Relaxed structures from a DFT study of Fe on In's site at the intrinsic stacking fault on (111) in InSb (F-43m)

They can include metastable forms and reference structures, such as a clean host or a free molecule. Learned potentials proposed many of the starting structures, and made any amorphous part.

A guest at one site (FeIn59Sb60, net moment 5 μB), relaxed in r2SCAN:
120
Lattice="13.9059 -8.0286 0 0 16.0572 0 0 0 18.9448" pbc="T T T"
In 4.637 0.019 0.042
In 2.339 4.004 0.042
In 6.939 4.005 0.042
Sb 6.949 -3.992 2.829
Sb 11.609 -4.021 2.829
Sb 0.003 0.002 2.827
Sb 9.267 0.003 2.831
Sb 11.568 4.008 2.829
Sb 0.017 8.014 2.83
Sb 4.636 8.025 2.828
Sb 9.254 8.016 2.828
Sb 2.321 12.064 2.828
Sb 4.635 0.172 2.891
Sb 2.467 3.928 2.891
Sb 6.805 3.928 2.892
In 9.271 -5.351 3.771
In 2.348 -1.301 3.763
In 6.922 -1.301 3.764
In 11.59 -1.338 3.768
In 0.048 2.684 3.763
Fe 4.636 2.676 3.773
In 9.225 2.685 3.765
In 2.336 6.646 3.764
In 6.937 6.646 3.763
In 11.586 6.691 3.766
In 0 10.704 3.771
In 4.635 10.707 3.766
Sb 4.635 2.677 6.421
Sb 9.268 -5.351 6.611
Sb 2.317 -1.329 6.604
Sb 6.949 -1.331 6.605
Sb 11.588 -1.338 6.607
Sb 0.005 2.675 6.604
Sb 9.262 2.675 6.606
Sb 13.904 2.677 6.611
Sb 2.321 6.686 6.604
Sb 6.946 6.687 6.604
Sb 11.584 6.691 6.605
Sb 4.632 10.708 6.605
In 2.35 1.36 7.525
In 6.919 1.358 7.528
In 4.634 5.316 7.526
In 11.59 -6.691 7.556
In 4.633 -2.67 7.551
In 9.269 -2.67 7.557
In 11.583 1.338 7.557
In 0.002 5.351 7.552
In 9.265 5.352 7.552
In 2.319 9.365 7.556
In 6.947 9.366 7.556
In -0.001 13.387 7.555
Sb 11.589 -6.692 10.408
Sb 9.268 -2.674 10.41
Sb 13.903 -2.676 10.404
Sb 2.326 1.343 10.384
Sb 6.94 1.343 10.386
Sb 11.583 1.336 10.41
Sb 4.633 5.339 10.384
Sb 9.27 5.352 10.403
Sb 13.904 5.355 10.407
Sb 2.318 9.364 10.408
Sb 6.948 9.363 10.408
Sb 4.633 13.379 10.403
In 2.319 -1.333 11.351
In 6.946 -1.333 11.352
In 11.588 -1.341 11.367
In 0.005 2.675 11.35
In 4.632 2.675 11.366
In 9.26 2.675 11.352
In 13.903 2.675 11.355
In 2.319 6.682 11.351
In 6.947 6.682 11.351
In 11.584 6.688 11.364
In 4.632 10.706 11.364
In 9.268 10.703 11.355
Sb 9.271 -5.352 14.207
Sb 2.318 -1.335 14.205
Sb 6.956 -1.335 14.207
Sb 11.6 -1.344 14.22
Sb 0.003 2.674 14.205
Sb 4.637 2.676 14.215
Sb 9.27 2.673 14.207
Sb 2.323 6.69 14.205
Sb 6.951 6.69 14.205
Sb 11.58 6.686 14.217
Sb 0.001 10.705 14.207
Sb 4.636 10.717 14.218
In 11.589 -6.691 15.152
In 4.637 -2.66 15.17
In 9.274 -2.676 15.154
In 2.32 1.339 15.16
In 6.955 1.339 15.162
In 11.591 1.337 15.154
In 0.016 5.345 15.172
In 9.26 5.346 15.17
In 4.637 5.352 15.161
In 2.32 9.368 15.153
In 6.953 9.369 15.152
In 0 13.382 15.152
Sb 11.589 -6.692 17.992
Sb 4.637 -2.659 18.015
Sb 9.274 -2.675 17.994
Sb 2.324 1.34 18.001
Sb 6.951 1.34 18.003
Sb 11.59 1.336 17.994
Sb 0.019 5.343 18.017
Sb 4.638 5.348 18.002
Sb 9.257 5.344 18.015
Sb 2.32 9.368 17.993
Sb 6.952 9.368 17.992
Sb -0.001 13.383 17.992
In 6.955 -4.012 18.937
In 11.592 -4.016 18.937
In 0.005 0.003 18.937
In 9.269 0.002 18.941
In 11.589 4.013 18.937
In 0.004 8.028 18.938
In 4.636 8.026 18.938
In 9.27 8.029 18.936
In 2.318 12.046 18.936

A guest at one site (FeIn59Sb60, net moment 5 μB), relaxed in r2SCAN:
120
Lattice="13.9059 -8.0286 0 0 16.0572 0 0 0 18.9448" pbc="T T T"
In 2.322 12.047 -0.002
Sb 6.952 -4.01 2.836
Sb 11.59 -4.017 2.836
Sb 0.004 0.004 2.82
Sb 4.635 0.002 2.824
Sb 9.263 0.003 2.813
Sb 2.315 4.016 2.826
Sb 6.95 4.015 2.821
Sb 11.583 4.013 2.833
Sb 0.001 8.029 2.835
Sb 4.632 8.023 2.819
Sb 9.265 8.025 2.836
Sb 2.317 12.049 2.837
In 2.319 -1.328 3.784
In 6.951 -1.329 3.78
In 11.581 -1.334 3.765
In 0.005 2.674 3.784
In 4.633 2.678 3.764
In 9.261 2.674 3.777
In 2.321 6.688 3.783
In 6.944 6.685 3.781
In 11.592 6.693 3.767
In -0.001 10.707 3.775
In 4.635 10.7 3.768
In 9.269 10.703 3.778
Sb 2.317 -1.325 6.626
Sb 6.948 -1.326 6.623
Sb 11.582 -1.337 6.606
Sb 0.008 2.672 6.627
Sb 4.631 2.676 6.6
Sb 9.256 2.672 6.62
Sb 13.903 2.677 6.617
Sb 2.323 6.684 6.626
Sb 6.939 6.682 6.624
Sb 11.588 6.691 6.608
Sb 4.633 10.702 6.609
Sb 9.268 10.703 6.619
In 11.59 -6.691 7.563
In 9.265 -2.673 7.56
In 13.9 -2.674 7.559
In 2.332 1.348 7.608
In 6.934 1.349 7.604
In 11.581 1.339 7.558
In 4.631 5.333 7.607
In 9.27 5.354 7.556
In 2.317 9.364 7.562
In 6.949 9.362 7.562
In 0.001 13.384 7.562
In 4.634 13.379 7.559
Sb 11.609 -6.685 10.414
Sb 4.635 -2.677 10.409
Sb 9.253 -2.663 10.41
Sb 11.566 1.344 10.408
Sb 0 5.351 10.409
Sb 9.27 5.351 10.406
Sb 2.321 9.344 10.412
Sb 6.946 9.343 10.413
Sb 0.017 13.396 10.412
Sb 2.463 1.422 10.467
Sb 6.804 1.423 10.463
Sb 4.634 5.181 10.466
In 9.222 2.67 11.349
In 2.337 -1.296 11.354
In 6.934 -1.295 11.351
In 11.584 -1.337 11.359
In 0.046 2.671 11.355
Fe 4.634 2.675 11.358
In 13.904 2.675 11.357
In 6.925 6.65 11.352
In 2.344 6.651 11.354
In 11.591 6.69 11.361
In 4.634 10.7 11.362
In 9.269 10.703 11.359
Sb 4.636 2.677 14.01
Sb 9.272 -5.354 14.21
Sb 2.322 -1.329 14.206
Sb 6.954 -1.33 14.203
Sb 11.591 -1.339 14.209
Sb 0.009 2.673 14.207
Sb 9.265 2.673 14.2
Sb 2.324 6.687 14.206
Sb 6.947 6.685 14.204
Sb 11.589 6.689 14.211
Sb 0.002 10.706 14.208
Sb 4.638 10.707 14.212
In 4.639 -2.669 15.149
In 2.356 1.36 15.126
In 6.92 1.359 15.12
In 4.636 5.312 15.124
In 9.267 5.349 15.146
In 0.006 5.35 15.149
In 11.594 -6.691 15.156
In 9.271 -2.674 15.153
In 11.587 1.339 15.15
In 2.321 9.365 15.155
In 6.953 9.363 15.155
In 0.005 13.384 15.154
Sb 11.588 -6.69 17.996
Sb 4.638 -2.675 17.991
Sb 9.27 -2.678 17.993
Sb 13.904 -2.675 17.991
Sb 2.331 1.347 17.971
Sb 6.94 1.346 17.965
Sb 11.589 1.341 17.99
Sb 4.634 5.339 17.969
Sb 9.271 5.352 17.987
Sb 2.316 9.369 17.995
Sb 6.955 9.366 17.996
Sb 0.003 13.381 17.995
In 6.953 -4.013 18.942
In 11.591 -4.014 18.943
In 0.011 0.007 18.923
In 4.637 0.002 18.933
In 9.261 0.006 18.916
In 2.317 4.016 18.934
In 6.952 4.015 18.93
In 11.587 4.016 18.939
In 0 8.028 18.941
In 4.635 8.019 18.922
In 9.271 8.025 18.942

A guest at one site (FeIn59Sb60, net moment 5 μB), relaxed in r2SCAN:
120
Lattice="13.9059 -8.0286 0 0 16.0572 0 0 0 18.9448" pbc="T T T"
In 11.6 -4.019 0.011
In 4.637 0.001 -0.002
In 2.319 4.014 -0.002
In 6.944 4.01 0.01
In 2.318 12.057 0.007
Sb 6.953 -4.012 2.828
Sb 0.002 0.001 2.833
Sb 4.629 0.002 2.836
Sb 9.27 -0.002 2.829
Sb 2.317 4.008 2.836
Sb 11.584 4.016 2.826
Sb 0 8.029 2.826
Sb 4.631 8.029 2.827
Sb 9.267 8.027 2.827
Sb 2.316 12.061 2.849
Sb 11.603 -4.025 2.853
Sb 6.936 4.005 2.853
In 9.27 -5.354 3.773
In 2.316 -1.32 3.819
In 6.948 -1.335 3.771
In 11.589 -1.339 3.773
In 0.016 2.665 3.821
In 4.619 2.667 3.822
In 9.269 2.675 3.773
In 13.904 2.678 3.77
In 2.316 6.685 3.77
In 6.948 6.69 3.773
In 11.589 6.693 3.768
In 4.634 10.707 3.771
Sb 9.29 -5.361 6.613
Sb 11.605 -1.354 6.613
Sb 6.95 -1.337 6.609
Sb 9.248 2.667 6.613
Sb 2.316 6.687 6.608
Sb 6.932 6.676 6.613
Sb 11.586 6.691 6.606
Sb 0.002 10.725 6.61
Sb 4.63 10.727 6.611
Sb 2.315 -1.167 6.669
Sb 0.149 2.587 6.67
Sb 4.483 2.588 6.672
In 0.025 13.419 7.547
In 11.635 -6.687 7.551
In 9.272 -2.678 7.556
In 4.606 -2.638 7.55
Fe 2.315 1.336 7.569
In 6.903 1.343 7.553
In 11.587 1.337 7.559
In 0.019 5.306 7.552
In 4.614 5.307 7.552
In 9.265 5.35 7.555
In 2.316 9.369 7.553
In 6.951 9.367 7.559
Sb 2.317 1.338 10.218
Sb 11.594 -6.689 10.403
Sb 4.628 -2.671 10.402
Sb 9.266 -2.675 10.406
Sb 6.945 1.34 10.404
Sb 11.587 1.337 10.409
Sb 0 5.344 10.403
Sb 4.633 5.345 10.404
Sb 9.272 5.354 10.405
Sb 2.316 9.362 10.403
Sb 6.951 9.367 10.409
Sb 0.004 13.385 10.399
In 2.315 -1.302 11.328
In 0.031 2.656 11.331
In 4.601 2.657 11.333
In 9.273 -5.351 11.357
In 6.946 -1.336 11.356
In 11.587 -1.343 11.357
In 9.265 2.678 11.357
In 2.316 6.684 11.355
In 6.951 6.686 11.357
In 11.593 6.692 11.354
In 0.002 10.707 11.354
In 4.629 10.707 11.354
Sb 9.276 -5.351 14.208
Sb 2.319 -1.324 14.185
Sb 6.96 -1.339 14.21
Sb 11.594 -1.339 14.208
Sb 0.013 2.671 14.188
Sb 4.627 2.672 14.19
Sb 9.269 2.677 14.208
Sb 2.319 6.697 14.209
Sb 6.951 6.691 14.208
Sb 11.585 6.689 14.208
Sb 0.002 10.71 14.206
Sb 4.636 10.711 14.206
In 11.598 -6.689 15.147
In 4.633 -2.667 15.146
In 6.948 1.339 15.149
In 0.007 5.347 15.148
In 4.634 5.348 15.149
In 0.006 13.39 15.145
In 9.279 -2.677 15.162
In 2.32 1.34 15.163
In 11.591 1.34 15.151
In 9.267 5.352 15.16
In 2.32 9.375 15.158
In 6.955 9.37 15.151
Sb 11.59 -6.689 17.99
Sb 4.635 -2.672 17.989
Sb 9.28 -2.68 18.003
Sb 2.318 1.338 17.999
Sb 6.951 1.34 17.992
Sb 11.589 1.339 17.99
Sb 0.002 5.35 17.991
Sb 9.262 5.35 18.001
Sb 4.634 5.351 17.991
Sb 2.317 9.377 17.999
Sb 6.952 9.369 17.99
Sb 0.001 13.384 17.988
In 6.953 -4.012 18.935
In 0 0.001 18.94
In 9.272 0.001 18.936
In 11.588 4.016 18.933
In 0.001 8.029 18.934
In 4.634 8.03 18.934
In 9.27 8.03 18.934

A guest at one site (FeIn59Sb60, net moment 5 μB), relaxed in r2SCAN:
120
Lattice="13.9059 -8.0286 0 0 16.0572 0 0 0 18.9448" pbc="T T T"
Sb 11.587 -4.015 2.826
Sb 0.013 0.006 2.798
Sb 4.621 0.006 2.798
Sb 9.267 0.001 2.83
Sb 13.904 -0.004 2.828
Sb 2.317 3.997 2.796
Sb 6.953 4.014 2.826
Sb 11.589 4.014 2.83
Sb 4.635 8.025 2.828
Sb 9.272 8.03 2.83
Sb 2.317 12.04 2.827
Sb 6.95 12.042 2.83
In 9.272 -5.351 3.776
In 2.317 -1.339 3.764
In 6.94 -1.332 3.759
In 11.586 -1.34 3.775
In 0.001 2.674 3.763
In 4.634 2.675 3.763
In 9.268 2.678 3.776
In 2.317 6.675 3.756
In 6.954 6.688 3.775
In 11.601 6.697 3.759
In 0.001 10.703 3.775
In 4.633 10.703 3.775
Sb 9.273 -5.353 6.617
Sb 2.317 -1.337 6.604
Sb 6.946 -1.334 6.605
Sb 11.591 -1.339 6.616
Sb 0.001 2.675 6.603
Sb 4.634 2.675 6.603
Sb 9.268 2.675 6.617
Sb 2.317 6.682 6.602
Sb 6.95 6.69 6.616
Sb 11.595 6.694 6.605
Sb 0 10.707 6.616
Sb 4.636 10.707 6.616
In 11.596 -6.689 7.57
In 4.631 -2.671 7.57
In 9.266 -2.672 7.555
In 2.318 1.338 7.553
In 6.946 1.34 7.569
In 11.588 1.339 7.565
In 0.003 5.345 7.568
In 4.633 5.345 7.567
In 9.275 5.356 7.555
In 2.318 9.361 7.554
In 6.954 9.367 7.565
In 0.005 13.386 7.569
Sb 11.599 -6.685 10.425
Sb 4.625 -2.668 10.425
Sb 9.266 -2.673 10.407
Sb 2.317 1.339 10.4
Sb 6.94 1.344 10.425
Sb 11.588 1.339 10.417
Sb 0.001 5.341 10.423
Sb 4.633 5.341 10.423
Sb 9.274 5.355 10.407
Sb 2.317 9.364 10.406
Sb 6.953 9.368 10.417
Sb 0.009 13.389 10.424
In 9.273 -5.349 11.362
In 2.316 -1.318 11.407
In 6.95 -1.336 11.367
In 11.587 -1.341 11.36
In 0.016 2.668 11.406
In 4.617 2.668 11.407
In 9.265 2.679 11.361
In 2.316 6.69 11.364
In 6.951 6.687 11.361
In 11.588 6.692 11.366
In 0.003 10.707 11.361
In 4.63 10.707 11.361
Sb 9.288 -5.354 14.213
Sb 11.599 -1.351 14.211
Sb 6.946 -1.333 14.215
Sb 9.247 2.674 14.212
Sb 2.315 6.686 14.213
Sb 6.936 6.678 14.212
Sb 11.59 6.694 14.215
Sb 0.003 10.725 14.212
Sb 4.627 10.726 14.212
Sb 2.315 -1.17 14.268
Sb 0.141 2.594 14.266
Sb 4.487 2.594 14.268
In 11.631 -6.679 15.149
In 4.602 -2.64 15.149
Fe 2.313 1.339 15.139
In 6.905 1.35 15.15
In 0.012 5.31 15.147
In 4.619 5.31 15.148
In 0.028 13.416 15.148
In 9.268 -2.673 15.157
In 11.585 1.34 15.152
In 9.268 5.354 15.157
In 2.316 9.367 15.155
In 6.95 9.369 15.152
Sb 2.316 1.338 17.791
Sb 11.594 -6.691 17.99
Sb 4.629 -2.671 17.989
Sb 9.267 -2.676 17.996
Sb 6.942 1.338 17.99
Sb 11.585 1.338 17.992
Sb 0.001 5.346 17.987
Sb 4.628 5.346 17.988
Sb 9.268 5.353 17.996
Sb 2.315 9.366 17.994
Sb 6.951 9.367 17.992
Sb 0.001 13.387 17.989
In 6.948 -4.011 18.937
In 11.588 -4.016 18.934
In 0.035 0.021 18.898
In 4.596 0.02 18.898
In 9.264 0.002 18.936
In 13.904 -0.004 18.934
In 2.314 3.972 18.896
In 6.947 4.014 18.933
In 11.589 4.017 18.936
In 4.632 8.025 18.935
In 9.273 8.03 18.936
In 2.315 12.045 18.934

A guest at one site (FeIn59Sb60, net moment 5 μB), relaxed in r2SCAN:
120
Lattice="13.9059 -8.0286 0 0 16.0572 0 0 0 18.9448" pbc="T T T"
Sb 0 0.001 2.633
Sb 6.953 -4.013 2.827
Sb 11.592 -4.019 2.823
Sb 4.629 0 2.824
Sb 9.27 0.001 2.826
Sb 2.312 4.011 2.824
Sb 6.952 4.015 2.826
Sb 11.589 4.022 2.821
Sb -0.001 8.03 2.827
Sb 4.635 8.03 2.827
Sb 9.277 8.028 2.822
Sb 2.314 12.051 2.824
In 2.284 -1.316 3.736
In 0 2.637 3.735
In 11.623 6.712 3.735
In 9.274 -5.354 3.765
In 6.95 -1.337 3.77
In 11.589 -1.34 3.768
In 4.631 2.676 3.766
In 9.272 2.68 3.768
In 13.904 2.682 3.765
In 2.316 6.69 3.77
In 6.956 6.692 3.768
In 4.633 10.709 3.77
Sb 9.271 -5.353 6.606
Sb 2.304 -1.33 6.584
Sb 6.952 -1.336 6.611
Sb 11.586 -1.339 6.609
Sb -0.001 2.663 6.583
Sb 4.633 2.676 6.606
Sb 9.271 2.676 6.609
Sb 2.318 6.691 6.611
Sb 6.952 6.693 6.609
Sb 11.599 6.698 6.583
Sb -0.001 10.707 6.606
Sb 4.633 10.705 6.611
In 4.625 -2.67 7.544
In 0 5.342 7.544
In 9.279 5.358 7.542
In 11.59 -6.691 7.554
In 9.27 -2.68 7.561
In 2.316 1.338 7.555
In 6.95 1.341 7.562
In 11.591 1.34 7.561
In 4.636 5.35 7.562
In 2.313 9.369 7.562
In 6.956 9.37 7.562
In -0.001 13.384 7.555
Sb 11.589 -6.692 10.406
Sb 9.269 -2.682 10.414
Sb 2.315 1.336 10.407
Sb 6.947 1.34 10.414
Sb 11.592 1.339 10.413
Sb -0.001 5.346 10.4
Sb 4.634 5.346 10.414
Sb 9.274 5.354 10.398
Sb 2.312 9.368 10.415
Sb 6.956 9.368 10.414
Sb -0.001 13.382 10.407
Sb 4.63 13.382 10.4
In 13.904 -5.357 11.365
In 6.949 -1.341 11.358
In 11.588 -1.341 11.357
In 4.625 2.67 11.378
In 9.269 2.677 11.356
In 13.904 2.684 11.378
In 2.314 6.688 11.357
In 6.953 6.688 11.357
In 11.589 6.69 11.363
In 4.634 10.705 11.358
In 9.277 10.698 11.378
In 2.313 14.719 11.366
Sb 9.285 -5.362 14.234
Sb 2.312 -1.336 14.218
Sb 6.951 -1.342 14.21
Sb 11.59 -1.338 14.209
Sb -0.001 2.67 14.217
Sb 4.618 2.667 14.234
Sb 9.267 2.677 14.208
Sb 2.312 6.692 14.209
Sb 6.952 6.686 14.209
Sb 11.59 6.692 14.216
Sb -0.001 10.722 14.233
Sb 4.637 10.707 14.21
In 11.605 -6.701 15.204
In 4.63 -2.674 15.159
In 9.272 -2.676 15.155
In 2.301 1.328 15.207
In 6.951 1.336 15.155
In 11.586 1.34 15.154
In -0.001 5.347 15.157
In 4.631 5.352 15.155
In 9.273 5.354 15.157
In 13.904 5.371 15.204
In 2.318 9.369 15.155
In 6.954 9.364 15.155
Sb 4.629 -2.674 17.996
Sb 9.285 -2.69 17.994
Sb 13.904 -2.681 17.995
Sb 6.931 1.331 17.994
Sb 11.591 1.358 17.994
Sb 4.618 5.34 17.995
Sb 9.272 5.354 17.994
Sb 2.311 9.387 17.995
Sb 6.971 9.361 17.994
Sb 2.17 1.255 18.059
Sb 13.904 5.521 18.056
Sb 11.732 9.281 18.055
Fe 13.904 -8.029 18.928
In 11.602 -4.059 18.93
In 6.952 -4.014 18.935
In 4.588 0.008 18.932
In 9.269 0 18.935
In 13.904 0.001 18.934
In 2.301 3.973 18.931
In 6.95 4.013 18.934
In 11.617 4.05 18.928
In 4.634 8.03 18.935
In 9.314 8.036 18.929
In 2.286 12.078 18.932
